Relaxed structures: amorphous SiO2/HfO2 with an oxide layer of 75% Dy and 25% In

Each slab has the added oxide between SiO2 below and HfO2 above. Learned potentials melted, quenched and relaxed it. DFT then relaxed only its middle, for up to 12 steps.

A slab (Dy6Hf24In2O108Si24), relaxed in r2SCAN:
164
Lattice="10.5 0 0 0 10.5 0 0 0 29" pbc="T T F"
O 4.816 9.271 5.161
O 5.303 1.534 5.287
O 2.946 6.941 5.384
O 7.318 10.379 5.372
O 1.127 8.597 5.475
O 5.71 4.229 5.588
Si 5.718 0.02 5.735
O 1.994 0.681 5.805
O 5.503 6.865 5.869
Si 4.252 7.87 5.877
O 0.053 6.23 5.951
O 3.381 3.003 6.135
O 7.854 5.862 6.087
Si 1.434 7.113 6.07
O 9.991 10.393 6.078
O 0.699 2.908 6.245
Si 5.011 2.874 6.169
Si 1.025 9.971 6.304
Si 8.499 0.38 6.384
O 8.59 2.023 6.362
Si 6.28 5.552 6.376
Si 2.096 2.129 6.561
Si 9.253 5.872 6.919
Si 9.8 2.844 7.092
O 3.852 8.416 7.344
O 5.594 0.103 7.358
O 9.397 4.352 7.458
O 5.571 2.79 7.714
O 1.685 7.072 7.69
O 1.512 9.627 7.834
O 8.112 10.235 7.828
O 6.005 5.307 7.977
O 2.183 1.842 8.165
O 9.069 6.907 8.183
Si 2.499 8.381 8.225
O 10.091 1.973 8.428
Si 6.66 10.375 8.54
Si 5.738 3.947 8.853
O 6.758 8.661 8.878
Si 8.26 8.069 9.009
Si 0.985 1.818 9.304
O 6.628 0.838 9.777
O 6.949 3.443 9.785
O 4.476 4.349 9.77
O 2.71 8.659 9.782
O 1.161 0.465 10.248
O 0.939 3.194 10.153
O 9.009 8.463 10.291
Si 7.309 2.089 10.659
O 0.227 5.884 10.772
Si 2.016 9.646 10.911
O 8.836 1.929 10.965
O 3.609 2.244 10.991
Si 3.84 3.837 11.156
Si 0.854 4.486 11.152
O 2.492 4.678 11.498
O 3.242 10.311 11.761
O 6.444 2.112 12.018
Dy 9.912 7.52 12.001
O 1.246 8.723 11.957
Si 3.172 1.333 12.302
O 4.707 3.997 12.54
O 0.268 3.991 12.589
Dy 10.113 1.63 12.69
O 1.802 1.894 12.841
O 8.432 5.875 12.833
O 9.496 10.158 13.13
Si 5.545 2.711 13.214
O 4.304 1.617 13.464
O 7.93 8.243 13.678
Dy 2.247 4.309 13.907
O 6.027 6.463 13.982
Si 7.602 6.679 14.014
In 9.3 4.428 14.163
O 3.328 6.237 14.159
O 9.04 2.453 14.386
O 10.351 8.08 14.372
Si 9.097 9.222 14.353
Dy 2.414 8.438 14.483
O 6.239 2.925 14.589
O 0.612 5.176 15.043
Si 4.727 6.462 15.012
O 2.516 10.427 15.021
O 8.454 6.145 15.328
O 2.387 2.963 15.474
O 4.486 8.012 15.507
O 8.613 9.881 15.722
O 5.417 0.43 15.806
Hf 3.617 1.341 15.807
Dy 7.41 1.452 15.839
O 5.021 5.278 16.038
Hf 10.417 6.817 16.099
O 1.567 7.954 16.415
In 5.184 9.298 17.15
O 3.95 2.719 17.443
Dy 1.66 3.869 17.431
O 7.084 2.917 17.506
O 3.244 0.338 17.593
O 10.137 2.739 17.593
O 9.683 7.824 17.586
O 10.367 5.405 17.675
O 7.156 0.349 17.777
Hf 5.172 4.397 17.877
O 3.293 5.291 17.946
O 7.051 5.374 17.939
O 10.476 10.41 17.933
O 6.759 8.264 18.015
Hf 1.817 9.423 18.054
Hf 8.68 4.049 18.212
Hf 8.574 9.438 18.219
O 3.71 8.36 18.332
O 1.749 2.61 19.177
Hf 10.476 1.506 19.258
Hf 3.587 1.626 19.272
Hf 6.859 1.627 19.338
Hf 3.18 6.69 19.344
Hf 7.043 6.788 19.34
O 1.445 7.975 19.348
Hf 10.333 6.765 19.369
O 5.266 2.964 19.511
O 5.148 5.868 19.649
O 5.183 0.352 19.748
O 8.651 2.75 19.674
O 1.769 0.175 19.767
O 8.678 0.242 19.804
O 1.52 5.524 19.843
O 8.71 5.454 19.795
O 8.664 8.037 19.763
O 3.412 1.429 21.443
O 6.908 1.425 21.444
O 10.412 1.424 21.449
O 3.414 6.679 21.45
O 6.91 6.675 21.453
O 10.409 6.675 21.453
O 10.413 4.148 21.644
O 3.407 4.152 21.645
O 6.908 4.151 21.645
O 3.408 9.403 21.648
O 6.911 9.398 21.643
O 10.409 9.399 21.64
Hf 1.658 0.015 21.93
Hf 5.161 0.013 21.931
Hf 8.659 0.014 21.93
Hf 1.66 5.263 21.938
Hf 5.159 5.265 21.938
Hf 8.662 5.265 21.935
Hf 3.409 2.676 23.03
Hf 6.908 2.678 23.028
Hf 10.41 2.678 23.031
Hf 3.409 7.929 23.035
Hf 6.911 7.927 23.035
Hf 10.41 7.931 23.032
O 1.667 1.383 23.403
O 5.161 1.383 23.402
O 8.653 1.386 23.4
O 1.666 6.635 23.407
O 5.16 6.632 23.412
O 8.662 6.635 23.408
O 1.658 3.823 23.463
O 5.155 3.823 23.459
O 8.661 3.825 23.455
O 1.655 9.076 23.457
O 5.161 9.072 23.456
O 8.661 9.076 23.456

A slab (Dy6Hf24In2O108Si24), relaxed in r2SCAN:
164
Lattice="10.5 0 0 0 10.5 0 0 0 29" pbc="T T F"
O 3.835 1.949 5.347
O 5.42 7.312 5.346
O 4.566 9.791 5.429
O 7.179 9.641 5.507
O 4.214 4.76 5.594
O 2.009 0.063 5.78
O 0.617 8.298 5.837
O 9.753 10.49 5.839
O 2.869 7.014 5.885
Si 5.799 8.831 5.912
Si 3.579 0.453 5.99
O 0.619 5.64 5.973
Si 4.319 6.324 6.089
O 7.817 1.751 6.196
Si 3.627 3.347 6.193
Si 8.202 0.136 6.319
Si 0.658 9.84 6.335
O 2.006 3.444 6.37
Si 1.352 7.005 6.433
O 9.778 3.491 6.481
Si 0.667 4.243 6.803
Si 8.435 2.931 7.181
O 5.976 8.555 7.505
O 3.978 0.544 7.568
O 4.425 3.103 7.589
O 7.401 4.099 7.704
O 4.625 6.351 7.692
O 0.725 9.852 7.944
O 8.092 10.269 7.914
O 1.272 7.04 8.067
Si 4.677 1.736 8.427
O 0.771 4.534 8.402
O 8.822 2.155 8.548
Si 5.634 7.336 8.518
O 6.238 1.427 8.751
Si 7.788 0.97 8.962
O 6.863 6.361 8.967
Si 1.313 8.74 8.987
Si 7.087 4.77 9.247
Si 0.569 5.886 9.199
O 9.645 6.647 9.322
O 2.83 8.861 9.388
O 3.703 1.885 9.673
O 5.762 4.03 9.832
O 5.179 8.041 9.867
O 0.466 8.488 10.299
O 7.874 0.59 10.496
O 8.184 4.69 10.461
O 1.403 5.822 10.507
Si 9.642 7.583 10.719
Si 3.836 8.412 10.669
O 3.368 4.312 11.019
O 8.584 8.709 11.123
Si 4.916 3.841 11.223
O 3.375 7.065 11.388
In 3.544 1.081 11.457
Si 2.613 5.644 11.619
O 10.116 0.399 11.719
O 4.014 9.642 11.653
Si 8.608 10.267 11.671
O 9.723 6.435 11.827
O 5.132 2.364 11.929
Si 8.725 5.119 11.992
O 5.401 4.961 12.255
O 1.974 1.442 12.72
O 9.324 3.866 12.74
O 7.615 5.848 12.947
Si 0.626 0.467 12.987
O 2.142 5.501 13.11
O 7.846 10.459 13.063
O 1.017 9.501 13.449
Si 6.307 5.144 13.573
Dy 5.981 1.394 13.924
O 6.633 3.658 14.221
O 0.102 1.302 14.286
O 4.119 2.421 14.621
Hf 2.101 2.342 14.71
O 5.467 5.964 14.68
O 5.726 9.77 14.738
Dy 9.179 3.127 14.78
O 0.797 3.773 15.075
Dy 1.527 5.893 15.142
In 7.824 9.747 15.173
O 7.635 1.429 15.444
O 10.196 7.298 15.481
Dy 0.784 9.48 15.596
O 8.527 5.088 15.726
O 7.579 7.692 15.683
O 2.57 7.868 15.847
Dy 5.274 7.961 15.769
O 2.228 0.815 15.95
Dy 5.131 3.989 15.978
Si 8.811 6.682 16.072
O 3.125 4.774 16.168
O 9.391 10.197 16.551
O 9.217 2.871 17.382
O 6.205 5.536 17.394
O 6.797 9.99 17.406
O 6.623 2.811 17.542
Hf 8.032 1.095 17.554
O 3.957 2.729 17.616
O 1.262 6.139 17.662
O 8.917 6.392 17.704
O 1.463 2.769 17.778
O 4.37 8.831 17.761
O 1.507 9.686 17.783
Hf 2.632 1.094 17.944
Hf 8.014 4.489 17.857
Hf 2.578 7.858 17.858
Hf 2.744 4.486 18.165
O 3.754 6.362 18.402
Hf 5.716 9.704 19.037
O 4.285 0.746 19.105
O 9.479 0.915 19.054
Hf 5.376 2.576 19.174
Hf 0.031 2.765 19.169
Hf 5.52 6.005 19.227
Hf 10.433 6.35 19.218
O 9.436 4.511 19.34
Hf 0.079 9.717 19.276
O 9.509 8.133 19.392
O 4.279 4.279 19.523
O 6.821 1 19.566
O 6.378 7.857 19.616
O 1.484 0.998 19.665
O 1.415 4.441 19.718
O 6.831 4.403 19.652
O 1.54 7.912 19.672
O 0.324 2.674 21.319
O 5.57 2.69 21.318
O 0.328 6.177 21.32
O 5.573 6.18 21.318
O 0.321 9.683 21.313
O 5.572 9.677 21.311
O 2.849 2.684 21.517
O 8.098 2.683 21.512
O 2.851 6.181 21.514
O 8.103 6.178 21.507
O 2.849 9.682 21.506
O 8.095 9.679 21.517
Hf 1.733 0.931 21.799
Hf 6.986 0.932 21.799
Hf 1.736 4.432 21.805
Hf 6.982 4.432 21.802
Hf 1.736 7.932 21.797
Hf 6.985 7.927 21.799
Hf 4.319 2.683 22.904
Hf 9.57 2.679 22.901
Hf 4.321 6.182 22.903
Hf 9.569 6.178 22.9
Hf 4.319 9.681 22.894
Hf 9.572 9.678 22.898
O 0.363 0.927 23.273
O 3.172 0.93 23.325
O 5.612 0.933 23.266
O 8.423 0.932 23.326
O 0.362 4.427 23.275
O 3.172 4.435 23.334
O 5.613 4.435 23.277
O 8.421 4.432 23.329
O 0.363 7.934 23.267
O 3.172 7.935 23.324
O 5.613 7.932 23.27
O 8.423 7.925 23.326

A slab (Dy6Hf24In2O108Si24), relaxed in r2SCAN:
164
Lattice="10.5 0 0 0 10.5 0 0 0 29" pbc="T T F"
O 3.696 0.195 5.132
O 1.957 2.213 5.17
O 0.95 10.071 5.219
O 6.264 9.827 5.332
O 7.103 7.134 5.505
O 8.821 9.131 5.515
Si 2.177 0.62 5.592
O 6.562 4.452 5.6
O 9.173 5.46 5.596
O 1.336 4.87 5.686
O 0.394 7.495 5.847
O 3.919 3.954 5.944
Si 5.102 0.3 5.988
Si 2.313 3.588 6.036
Si 7.601 5.665 6.042
Si 7.304 8.705 5.96
Si 10.387 9.056 6.003
O 5.554 1.892 6.108
Si 0.138 5.901 6.197
Si 5.445 3.518 6.402
O 2.238 0.575 7.2
O 10.259 9.547 7.546
O 4.855 10.169 7.473
O 2.057 3.175 7.583
O 6.982 8.707 7.574
O 7.612 5.646 7.665
O 0.058 5.784 7.811
O 5.776 3.847 7.992
Si 1.889 1.726 8.268
Si 5.565 8.991 8.338
O 4.657 7.613 8.378
O 0.335 1.472 8.664
Si 6.919 4.729 8.796
Si 10.296 10.442 8.874
O 2.354 6.395 9.221
O 8.018 3.621 9.259
Si 0.751 5.891 9.295
O 8.739 10.39 9.407
O 2.746 1.508 9.602
Si 3.599 7.351 9.622
O 6.125 9.652 9.751
O 2.982 8.837 9.948
O 0.787 4.431 10.006
O 6.312 5.553 9.992
O 10.341 6.9 10.136
O 0.526 9.737 10.146
Si 7.443 10.387 10.426
Si 8.212 2.818 10.645
O 7.211 1.499 10.732
O 9.755 2.46 10.921
O 4.48 7.009 10.942
Si 1.881 9.396 10.947
Si 2.81 1.677 11.22
Si 0.391 3.591 11.349
Si 5.83 6.178 11.419
Dy 9.534 8.149 11.585
O 4.284 1.891 11.664
O 2.394 0.165 11.845
O 1.708 2.714 11.755
O 7.657 3.773 11.803
O 7.84 9.633 11.803
O 7.115 6.977 12.072
O 1.39 8.476 12.176
O 10.321 4.48 12.532
O 5.338 5.099 12.485
Dy 5.724 3.041 12.59
Dy 8.438 5.211 13.293
O 9.744 7.257 13.496
Hf 2.474 9.203 13.828
O 4.356 8.985 13.862
Dy 6.507 8.651 13.996
O 7.214 3.509 14.403
O 4.675 2.993 14.598
O 7.529 6.612 14.757
O 1.465 7.9 14.927
O 6.48 0.197 14.966
O 2.405 0.334 15.022
Si 10.461 7.235 14.96
O 9.718 0.666 15.172
O 0.016 5.582 15.275
Si 5.914 3.684 15.379
In 7.94 1.532 15.718
Dy 4.535 0.843 15.844
O 1.367 3.114 15.863
O 9.568 8.053 16.023
Hf 0.806 1.01 16.117
Si 0.169 4.205 16.115
O 5.898 5.128 16.116
O 5.888 7.879 16.086
O 9.285 3.35 16.228
Si 6.777 6.521 16.155
O 6.122 2.535 16.527
O 0.949 9.994 17.51
O 7.649 6.657 17.576
O 3.945 9.841 17.588
O 0.366 4.594 17.726
O 4.034 1.864 17.844
O 8.003 1.516 17.883
O 0.433 1.904 17.979
O 4.106 4.481 18.008
O 3.855 7.225 17.997
Hf 9.219 8.284 17.991
O 7.536 9.38 17.958
Dy 2.303 3.304 18.149
O 0.631 7.336 18.064
In 5.609 8.498 18.11
O 7.471 4.12 18.254
Hf 2.31 8.499 18.261
Hf 9.227 3.171 18.419
Hf 5.643 3.288 18.448
O 9.503 9.827 19.43
Hf 7.657 0.332 19.455
Hf 0.622 0.556 19.505
Hf 4.041 0.571 19.457
Hf 7.492 5.735 19.543
Hf 0.526 5.907 19.512
Hf 3.997 5.877 19.5
O 5.741 10.005 19.636
O 2.189 4.793 19.688
O 2.336 9.885 19.727
O 9.367 4.667 19.801
O 5.874 7.187 19.836
O 9.142 7.185 19.792
O 2.298 1.929 19.922
O 5.769 1.957 19.92
O 5.72 4.718 19.914
O 9.321 1.865 20.006
O 2.272 7.277 19.989
O 0.536 0.81 21.607
O 4.033 0.811 21.606
O 7.537 0.811 21.606
O 0.538 6.06 21.605
O 4.04 6.061 21.606
O 7.542 6.061 21.603
O 0.541 3.339 21.804
O 4.041 3.338 21.806
O 7.543 3.339 21.803
O 0.54 8.588 21.8
O 4.04 8.59 21.8
O 7.539 8.589 21.798
Hf 2.289 2.227 22.092
Hf 5.793 2.228 22.091
Hf 9.29 2.226 22.092
Hf 2.29 7.477 22.088
Hf 5.789 7.477 22.086
Hf 9.29 7.477 22.085
Hf 0.54 4.812 23.192
Hf 4.042 4.812 23.193
Hf 7.543 4.816 23.19
Hf 0.538 10.063 23.191
Hf 4.039 10.064 23.191
Hf 7.538 10.061 23.19
O 2.287 0.858 23.565
O 5.787 0.859 23.562
O 9.288 0.859 23.567
O 2.29 3.666 23.62
O 5.794 3.669 23.617
O 9.291 3.67 23.617
O 2.291 6.108 23.561
O 5.793 6.109 23.56
O 9.29 6.112 23.563
O 2.289 8.917 23.613
O 5.79 8.917 23.614
O 9.287 8.918 23.61

A slab (Dy6Hf24In2O108Si24), relaxed in r2SCAN:
164
Lattice="10.5 0 0 0 10.5 0 0 0 29" pbc="T T F"
O 8.274 3.358 5.086
O 6.327 1.685 5.167
O 5.627 4.313 5.401
O 10.084 5.055 5.495
O 4.597 10.316 5.527
O 1.891 0.118 5.626
Si 6.782 3.162 5.658
O 0.167 2.249 5.8
Si 9.652 3.538 5.942
O 1.067 7.062 5.948
O 9.786 10.264 5.927
O 9.02 7.674 5.967
O 7.184 9.766 6.029
Si 5.993 0.391 6.095
O 3.303 5.57 6.242
O 3.271 8.268 6.167
Si 3.222 9.884 6.247
Si 0.534 0.724 6.33
Si 10.114 6.482 6.305
Si 8.67 9.215 6.458
Si 4.653 4.762 6.667
Si 2.508 6.942 6.659
O 6.888 3.154 7.286
O 4.352 3.371 7.503
O 9.363 3.619 7.525
O 5.704 0.952 7.619
O 5.41 5.811 7.633
O 3.261 10.345 7.799
O 9.987 6.098 7.897
O 0.81 0.624 7.959
Si 5.638 2.513 8.092
O 8.748 9.251 8.079
O 2.224 7.022 8.252
Si 9.175 4.836 8.564
O 6.569 7.898 8.577
Si 2.168 0.381 8.849
O 7.698 5.417 8.828
Si 6.348 6.304 8.833
Si 7.65 8.971 9.259
O 5.926 2.439 9.668
O 2.865 1.5 9.752
Si 2.272 6.657 9.825
O 1.562 9.754 9.839
O 6.993 10.398 9.793
O 9.859 4.425 9.995
O 2.947 5.16 10.054
O 5.617 6.065 10.256
O 0.764 6.548 10.384
O 8.265 8.271 10.546
Si 6.362 1.145 10.598
O 2.923 7.845 10.793
Si 0.091 5.3 11.182
O 4.951 0.714 11.284
Si 3.444 1.276 11.261
Si 1.976 9.138 11.261
Si 2.918 4.36 11.497
Si 5.684 5.446 11.741
O 7.287 1.692 11.807
O 3.272 2.789 11.811
O 6.757 4.244 11.782
O 2.685 0.013 12.016
O 1.36 4.526 11.958
O 4.167 5.105 12.282
O 9.585 5.828 12.29
Dy 8.403 7.536 12.447
O 0.899 8.79 12.368
Si 7.344 3.047 12.742
O 6.284 6.587 12.75
O 8.823 3.218 13.31
O 6.739 9.06 13.827
O 6.276 3.077 14.012
In 5.085 7.818 13.981
O 9.325 8.756 14.176
Dy 1.559 9.713 14.26
O 3.186 8.335 14.374
Si 7.949 9.408 14.872
Dy 9.749 4.028 15.046
O 2.505 0.999 15.099
O 8.365 5.843 15.102
O 0.568 5.856 15.2
O 7.986 0.435 15.267
O 4.697 6.246 15.273
Dy 6.418 4.946 15.425
Dy 6.352 1.679 15.695
Dy 2.555 6.616 15.721
Hf 9.726 7.251 15.692
Si 2.632 2.267 16.041
O 1.263 3.195 16.008
O 0.983 8.435 15.999
O 4.157 2.956 16.052
O 7.832 3.285 16.148
O 7.903 8.391 16.135
O 2.606 2.023 17.719
O 9.835 7.245 17.684
O 9.71 4.629 17.844
O 6.087 4.727 17.756
O 2.801 7.33 17.767
O 5.909 10.065 17.807
O 9.702 2.148 17.906
O 6.17 2.204 17.862
O 2.682 4.642 17.92
O 6 7.45 17.927
O 2.685 9.836 17.983
O 9.737 9.832 18.003
Hf 8.003 3.324 18.206
Hf 0.875 3.355 18.201
Hf 4.422 3.399 18.19
Hf 0.928 8.663 18.159
In 7.795 8.701 18.167
Hf 4.414 8.62 18.367
Hf 9.669 0.745 19.429
Hf 6.148 0.783 19.433
Hf 9.678 6.019 19.391
Hf 6.168 6.055 19.4
Hf 2.639 0.73 19.454
Hf 2.672 6.011 19.45
O 4.352 1.93 19.59
O 7.908 1.887 19.643
O 7.971 7.1 19.56
O 0.948 7.178 19.59
O 0.97 1.922 19.656
O 4.45 4.642 19.849
O 7.898 4.629 19.823
O 4.364 7.177 19.802
O 0.911 4.638 19.861
O 0.947 9.897 19.897
O 4.428 9.903 19.939
O 7.829 9.934 19.885
O 2.661 0.536 21.555
O 6.162 0.54 21.556
O 9.653 0.541 21.556
O 2.661 5.787 21.559
O 6.163 5.792 21.561
O 9.654 5.792 21.561
O 2.665 3.261 21.75
O 6.166 3.263 21.756
O 9.664 3.265 21.754
O 2.664 8.51 21.752
O 6.164 8.513 21.756
O 9.663 8.513 21.754
Hf 0.915 4.376 22.042
Hf 4.415 4.377 22.041
Hf 7.914 4.381 22.045
Hf 0.914 9.625 22.038
Hf 4.416 9.626 22.039
Hf 7.913 9.63 22.042
Hf 2.664 1.789 23.137
Hf 6.165 1.79 23.141
Hf 9.663 1.791 23.14
Hf 2.664 7.04 23.142
Hf 6.165 7.041 23.146
Hf 9.663 7.042 23.145
O 0.912 0.495 23.507
O 4.413 0.495 23.51
O 7.912 0.497 23.518
O 0.913 5.746 23.513
O 4.414 5.745 23.515
O 7.912 5.748 23.523
O 0.916 2.936 23.567
O 4.414 2.936 23.568
O 7.915 2.938 23.568
O 0.915 8.188 23.568
O 4.413 8.188 23.569
O 7.915 8.189 23.57

A slab (Dy6Hf24In2O108Si24), relaxed in r2SCAN:
164
Lattice="10.5 0 0 0 10.5 0 0 0 29" pbc="T T F"
O 10.432 10.447 5.08
O 2.629 0.649 5.181
O 0.204 5.222 5.178
O 7.85 9.579 5.203
O 2.8 4.302 5.298
O 0.784 2.546 5.358
O 5.471 4.987 5.41
O 8.093 5.905 5.369
O 9.876 7.841 5.531
O 6.049 7.687 5.562
O 5.212 10.276 5.577
Si 1.084 0.961 5.662
Si 1.238 4.073 5.759
Si 9.383 9.387 5.773
O 4.524 2.376 5.893
Si 6.55 6.152 5.876
Si 9.622 6.257 5.878
Si 4.026 0.804 6.049
Si 4.257 4.004 5.993
Si 6.425 9.243 5.961
O 1.032 0.646 7.249
O 1.184 4.244 7.371
O 9.28 9.691 7.378
O 6.723 6.075 7.471
O 9.85 6.064 7.497
O 3.598 0.367 7.583
O 4.113 4.438 7.55
O 6.734 9.429 7.563
Si 8.024 10.09 8.327
Si 2.177 0.593 8.371
O 7.815 1.216 8.417
Si 0.467 5.274 8.391
O 5.628 2.714 8.697
Si 4.145 3.38 8.828
O 2.788 2.32 8.94
O 1.554 6.318 8.938
Si 6.815 6.321 9.053
O 5.529 7.334 9.246
Si 6.72 1.802 9.54
O 10.415 4.39 9.627
O 1.749 10.282 9.643
O 8.232 6.975 9.654
O 8.252 9.524 9.797
O 6.757 5 9.916
O 0.077 8.167 10.065
O 5.767 0.616 10.219
O 3.924 4.354 10.175
Si 1.406 7.242 10.265
O 2.977 7.743 10.318
Si 8.973 8.218 10.421
Si 4.581 7.49 10.496
O 7.564 2.492 10.686
Dy 8.53 4.33 10.918
Dy 1.802 3.561 10.957
O 5.085 8.822 11.347
Si 1.28 10.43 11.257
O 10.236 0.292 11.387
O 1.026 6.282 11.501
O 2.103 1.352 11.557
O 4.729 6.331 11.622
Si 5.628 10.373 11.643
Si 4.423 4.563 11.83
O 3.989 2.821 11.996
O 8.673 8.31 12.008
O 1.873 9.246 12.132
O 0.2 3.949 12.306
O 2.979 4.854 12.616
O 9.047 5.811 12.624
O 6.883 10.472 12.608
O 4.392 0.34 12.68
Si 3.286 1.569 12.715
O 5.822 4.37 12.693
Si 0.129 5.515 12.676
In 9.02 10.243 12.936
Dy 3.571 8.118 13.106
Dy 7.62 7.366 13.812
O 0.988 5.998 13.99
O 2.464 1.723 14.068
Si 6.072 4.155 14.306
O 5.337 8.576 14.322
O 9.05 1.137 14.419
O 6.904 2.745 14.538
O 0.105 9.513 14.616
Hf 2.781 5.059 14.718
O 4.067 6.501 14.663
O 7.953 9.305 14.735
O 6.938 5.431 14.801
Dy 6.07 0.064 14.903
O 2.622 8.724 14.924
O 4.609 3.916 15.029
Si 8.343 2.29 15.246
O 9.318 7.057 15.218
Hf 0.763 7.704 15.267
O 9.294 3.502 15.506
Dy 2.097 0.322 15.716
O 4.332 1.048 15.779
In 8.78 5.327 16.148
O 2.205 3.882 16.223
Hf 4.388 7.928 16.203
Hf 9.258 9.973 16.193
O 2.092 6.466 16.327
O 7.794 1.341 16.539
Hf 3.935 2.728 16.758
O 5.784 9.262 16.792
O 0.084 0.847 16.882
O 0.392 8.655 17.005
O 3.17 9.039 17.417
O 2.456 1.619 17.549
O 8.362 8.922 17.602
O 7.541 4.733 17.662
O 5.431 6.866 17.685
O 5.636 2.863 17.772
O 10.228 5.282 17.793
Hf 1.816 5.106 17.908
O 3.84 4.622 18.091
Hf 7.283 1.998 18.523
Hf 6.686 8.5 18.461
Hf 1.654 8.637 18.489
Hf 0.699 1.726 18.586
Hf 5.719 4.982 18.68
O 9.263 2.669 18.774
O 1.881 6.779 19.123
O 7.037 0.126 19.178
O 1.521 3.494 19.179
Hf 8.873 4.703 19.258
O 1.351 10.427 19.274
O 7.577 6.721 19.392
O 7.064 3.582 19.762
O 5.708 8.647 20.513
O 0.11 5.215 20.689
O 5.472 5.518 20.684
O 0.367 1.646 20.852
O 0.394 8.553 20.872
O 2.857 8.692 20.916
O 5.669 1.726 20.974
O 2.935 5.23 20.976
O 2.874 1.574 21.062
Hf 2.034 3.438 21.203
Hf 1.828 6.892 21.222
Hf 6.861 10.387 21.209
O 8.129 4.93 21.266
Hf 1.746 10.388 21.286
Hf 7.07 6.757 21.393
O 8.105 8.782 21.437
O 8.18 1.298 21.861
Hf 4.344 8.665 22.331
Hf 6.982 3.235 22.352
Hf 9.708 5.116 22.45
Hf 4.464 5.366 22.485
Hf 9.767 8.457 22.487
Hf 4.396 1.478 22.583
Hf 9.941 1.778 22.582
O 0.705 3.442 22.729
O 3.621 3.442 22.654
O 0.514 6.868 22.791
O 3.201 6.983 22.82
O 5.693 7.194 22.767
O 5.64 10.201 22.779
O 8.574 6.808 22.91
O 3.09 10.325 22.892
O 0.113 10.353 22.935
O 8.792 3.388 23.291
O 6.153 4.721 23.271
O 5.922 2.169 23.591

A slab (Dy6Hf24In2O108Si24), relaxed in r2SCAN:
164
Lattice="10.5 0 0 0 10.5 0 0 0 29" pbc="T T F"
O 8.019 7.15 5.24
O 6.321 9.27 5.345
O 5.318 6.712 5.492
O 4.869 4.063 5.633
O 8.17 0.663 5.695
Si 6.573 7.713 5.818
O 5.598 1.404 5.867
O 0.346 6.641 5.887
O 3.066 2.214 6.045
Si 6.651 0.181 6.132
O 2.818 5.676 6.138
Si 4.449 5.534 6.232
O 0.367 1.914 6.283
Si 9.285 6.987 6.278
Si 4.62 2.615 6.365
O 8.524 3.012 6.464
Si 9.27 1.555 6.56
O 1.88 10.378 6.61
Si 1.857 1.486 6.842
Si 1.638 6.504 6.889
O 9.398 8.479 6.931
O 8.886 5.684 7.161
O 2.342 7.92 7.209
O 6.735 7.722 7.438
Si 8.494 4.187 7.577
O 6.513 10.289 7.73
O 4.791 5.529 7.828
Si 1.972 9.331 7.844
O 9.37 0.597 7.883
O 4.869 2.918 7.966
Si 9.541 9.507 8.187
O 7.057 4.287 8.277
O 2.27 1.735 8.43
O 1.124 5.967 8.355
Si 6.81 8.898 8.548
O 9.59 3.572 8.605
Si 5.484 4.293 8.622
O 0.569 9.319 8.68
O 3.149 9.835 8.836
O 8.336 9.031 9.211
Si 2.916 0.753 9.587
O 5.64 8.832 9.608
Si 1.06 6.115 9.982
Si 9.944 3.525 10.232
O 5.416 4.64 10.179
O 4.411 0.809 10.273
O 2.542 6.739 10.262
O 0.702 4.578 10.52
O 10.333 2.058 10.742
O 7.178 6.822 10.743
Si 5.003 9.828 10.717
O 1.895 0.583 10.774
O 10.447 6.952 10.858
O 8.686 3.973 11.174
Si 6.049 5.787 11.215
Dy 8.732 8.264 11.424
O 3.832 8.95 11.405
Si 3.389 7.375 11.511
Si 0.51 0.824 11.604
O 10.04 10.045 11.636
O 6.325 10.154 11.617
O 4.731 6.547 11.768
O 6.737 2.292 12.054
Si 7.614 3.631 12.387
O 6.602 4.886 12.453
Si 6.468 0.855 12.749
O 2.349 7.213 12.715
O 1.109 1.288 13.056
Dy 0.281 6.068 13.186
O 8.815 7.231 13.45
O 7.807 0.424 13.533
O 5.021 0.761 13.557
In 2.989 1.447 13.813
O 8.383 3.492 13.785
O 2.154 5.194 13.922
Si 2.678 6.837 14.417
O 3.861 7.933 14.614
O 1.121 7.442 14.706
O 6.975 8.707 14.847
Si 8.104 7.533 14.893
O 2.908 2.824 15.346
O 10.349 4.949 15.259
Dy 4.929 9.61 15.341
O 2.904 0.059 15.377
Hf 8.242 10.36 15.377
O 7.414 6.243 15.615
O 10.056 0.624 15.714
In 8.479 4.133 15.68
Dy 1.054 9.405 15.675
Hf 1.737 4.399 15.767
O 9.247 8.341 15.811
O 6.596 0.778 15.885
O 2.982 6.057 15.933
O 1.033 2.833 17.245
Dy 3.061 1.535 17.264
O 8.326 2.603 17.252
O 1.529 8.012 17.421
O 5.019 2.575 17.526
O 4.788 10.464 17.494
O 8.384 0.04 17.615
O 1.263 0.122 17.62
O 8.34 5.135 17.565
O 4.812 5.229 17.637
Hf 6.545 6.337 17.649
Hf 10.104 1.375 17.727
O 1.413 5.331 17.671
Dy 10.06 6.691 17.706
Hf 6.515 1.307 17.826
O 5.031 7.785 17.764
Hf 3.179 6.604 17.935
O 7.789 7.743 18.261
O 2.997 2.887 19.105
Hf 1.268 3.943 19.148
Hf 4.815 3.86 19.114
Hf 1.4 9.267 19.128
Hf 4.658 9.338 19.145
Hf 8.359 3.907 19.182
O 10.171 8.175 19.249
Hf 8.492 9.319 19.207
O 10.042 2.769 19.307
O 6.685 2.746 19.386
O 3.073 8.065 19.402
O 6.614 5.383 19.523
O 6.55 10.365 19.512
O 3.108 0.092 19.581
O 10.103 0.175 19.568
O 10.061 5.334 19.586
O 3.111 5.369 19.606
O 1.342 4.197 21.256
O 4.838 4.199 21.259
O 8.347 4.201 21.258
O 1.337 9.449 21.251
O 4.847 9.45 21.252
O 8.342 9.451 21.251
O 1.346 1.477 21.439
O 4.84 1.478 21.445
O 8.343 1.477 21.445
O 1.343 6.723 21.449
O 4.842 6.725 21.447
O 8.341 6.726 21.447
Hf 3.092 0.359 21.73
Hf 6.592 0.36 21.733
Hf 10.094 0.358 21.732
Hf 3.092 5.606 21.741
Hf 6.591 5.609 21.738
Hf 10.092 5.607 21.741
Hf 1.345 2.942 22.837
Hf 4.841 2.942 22.84
Hf 8.345 2.942 22.838
Hf 1.342 8.193 22.836
Hf 4.843 8.194 22.835
Hf 8.342 8.197 22.836
O 3.088 4.233 23.215
O 6.592 4.236 23.209
O 10.097 4.235 23.216
O 3.09 9.483 23.198
O 6.594 9.489 23.207
O 10.091 9.487 23.206
O 3.092 1.789 23.265
O 6.592 1.795 23.261
O 10.096 1.792 23.258
O 3.094 7.043 23.267
O 6.591 7.046 23.265
O 10.09 7.045 23.264
